Relaxed point defects in Ge4TeSe3 (Pmn21)

Each is one defect in a periodic cell, named by the atoms that it adds and removes. Nearby atoms may have rearranged, and its site needn't be the most stable one. Unless it was free, the lattice is the bulk crystal's, which may come from another functional.

One Ge vacancy (Ge31Se24Te8), relaxed in r2SCAN+rVV10:
63
Lattice="0 0 11.6452 -11.4305 0 -5.8226 0 -11.6346 5.8226" pbc="T T T"
Ge -11.287 -1.467 -3.11
Se -8.626 -1.597 -2.789
Ge -8.589 -7.525 -0.168
Ge -5.916 -4.359 -0.178
Ge -8.703 -1.645 -0.189
Ge -2.822 -1.64 -0.164
Se -8.564 -4.239 0.134
Se -11.352 -1.396 0.148
Te -5.665 -1.411 0.142
Ge -8.456 -9.977 2.697
Ge -8.552 -4.151 2.72
Ge -2.942 -4.151 2.729
Ge -11.277 -1.374 2.674
Te -11.338 -10.222 2.895
Ge -5.889 -7.037 2.913
Ge -5.571 -1.193 2.913
Se -5.554 -10.244 3.046
Se -8.51 -7.398 3.043
Se -2.777 -7.434 3.022
Te -0.067 -4.448 3.047
Se -8.62 -1.587 3.042
Se -5.824 -4.434 3.065
Se -2.906 -1.579 3.057
Ge -2.769 -7.507 5.625
Ge -5.879 -4.364 5.64
Ge -5.52 -10.173 5.653
Ge -8.644 -7.527 5.654
Ge -8.702 -1.683 5.651
Ge -2.8 -1.65 5.652
Ge -0.176 -4.548 5.845
Ge -11.372 -10.211 5.863
Se -8.58 -10.065 5.957
Se -2.893 -10.054 5.958
Te -5.742 -7.222 5.967
Se -0.081 -7.165 5.994
Se -8.538 -4.257 5.955
Se -2.838 -4.246 5.978
Se -11.371 -1.627 5.992
Te -5.677 -1.415 5.966
Ge -8.525 -9.98 8.508
Ge -2.865 -9.978 8.532
Ge -0.155 -7.26 8.538
Ge -8.538 -4.164 8.544
Ge -2.938 -4.146 8.557
Ge -5.881 -7.041 8.733
Ge -5.541 -1.188 8.734
Se -5.636 -10.248 8.875
Se -8.505 -7.396 8.871
Se -2.784 -7.414 8.86
Se -5.829 -4.433 8.893
Te -0.072 -4.368 8.877
Se -2.904 -1.567 8.877
Te -11.34 -10.217 8.973
Ge -5.801 -10.177 11.486
Ge -2.705 -7.536 11.472
Ge -0.168 -4.248 11.682
Se -8.443 -10.072 11.775
Se -2.77 -10.076 11.777
Se -0.019 -7.354 11.801
Te -5.711 -7.215 11.789
Se -2.836 -4.214 11.797
Ge -2.792 -9.997 14.328
Ge -0.133 -7.35 14.324
